Relaxed structures: R-3m KPrS2(0001) on R-3m Bi2Te2Se(0001)

2 cells of KPrS2(0001) on 2 of Bi2Te2Se(0001), with [1-210] along [1-210]; the film is strained by +2.4% and +2.4% in the plane and −2.1% along its normal. The learned potential PET-MAD placed the film on the substrate, for up to three pairs of terminations. DFT then relaxed up to 6 Å on each side of the interface, with the rest of the substrate held and the rest of the film rigid, and the same atoms of each slab alone.

The interface (12 Bi, 6 K, 6 Pr, 12 S, 6 Se and 12 Te atoms), relaxed in r2SCAN+rVV10:
54
Lattice="4.3063 0 0 0 7.4588 0 0 0 64.8" pbc="T T F"
Te 0.008 0.005 6.751
Te 2.162 3.734 6.751
Bi 2.159 1.248 8.505
Bi 0.006 4.977 8.505
Se 0.005 2.49 10.357
Se 2.158 6.219 10.357
Bi 0 0 12.193
Bi 2.153 3.729 12.193
Te 2.153 1.243 13.952
Te 0 4.973 13.952
Te 0 2.486 17.056
Te 2.153 6.216 17.056
Bi 0 0 18.815
Bi 2.153 3.729 18.815
Se 2.153 1.243 20.661
Se 0 4.973 20.661
Bi 0 2.486 22.508
Bi 2.153 6.216 22.508
Te 0 0 24.267
Te 2.153 3.729 24.267
Te 2.153 1.243 27.371
Te 0 4.973 27.371
Bi 0 2.486 29.13
Bi 2.153 6.216 29.13
Se 2.151 3.724 30.993
Se 4.305 7.455 30.99
Bi 2.15 1.255 32.819
Bi 4.303 4.929 32.824
Te 4.303 2.453 34.604
Te 2.149 6.223 34.56
K 4.295 4.996 37.253
S 2.141 3.741 38.996
S 4.294 7.402 39.063
Pr 4.294 2.432 40.462
Pr 2.141 6.213 40.558
S 2.141 1.248 42.019
S 4.294 4.919 42.036
K 2.141 3.703 44.085
K 4.294 7.433 44.085
S 4.293 2.458 46.159
S 2.14 6.188 46.159
Pr 2.142 1.216 47.656
Pr 4.295 4.946 47.656
S 2.142 3.703 49.157
S 4.295 7.433 49.157
K 4.294 2.46 51.228
K 2.141 6.19 51.228
S 2.14 1.184 53.278
S 4.294 4.981 53.271
Pr 2.141 3.681 54.747
Pr 4.295 7.456 54.849
S 4.298 2.495 56.279
S 2.141 6.149 56.36
K 4.296 4.91 58.082

The strained slab of R-3m KPrS2(0001) alone (6 K, 6 Pr and 12 S atoms), relaxed in r2SCAN+rVV10:
24
Lattice="4.3063 0 0 0 7.4588 0 0 0 34.56" pbc="T T F"
K 4.295 4.98 6.879
S 2.142 3.733 8.586
S 4.295 7.381 8.67
Pr 4.295 2.415 10.08
Pr 2.142 6.199 10.182
S 2.142 1.239 11.625
S 4.295 4.897 11.646
K 2.141 3.692 13.709
K 4.295 7.421 13.709
S 4.294 2.446 15.783
S 2.141 6.176 15.783
Pr 2.143 1.204 17.28
Pr 4.296 4.934 17.28
S 2.142 3.691 18.781
S 4.295 7.421 18.781
K 4.295 2.448 20.852
K 2.141 6.178 20.852
S 2.141 1.172 22.902
S 4.294 4.969 22.895
Pr 2.142 3.669 24.371
Pr 4.295 7.444 24.473
S 4.298 2.483 25.903
S 2.142 6.137 25.984
K 4.297 4.898 27.706
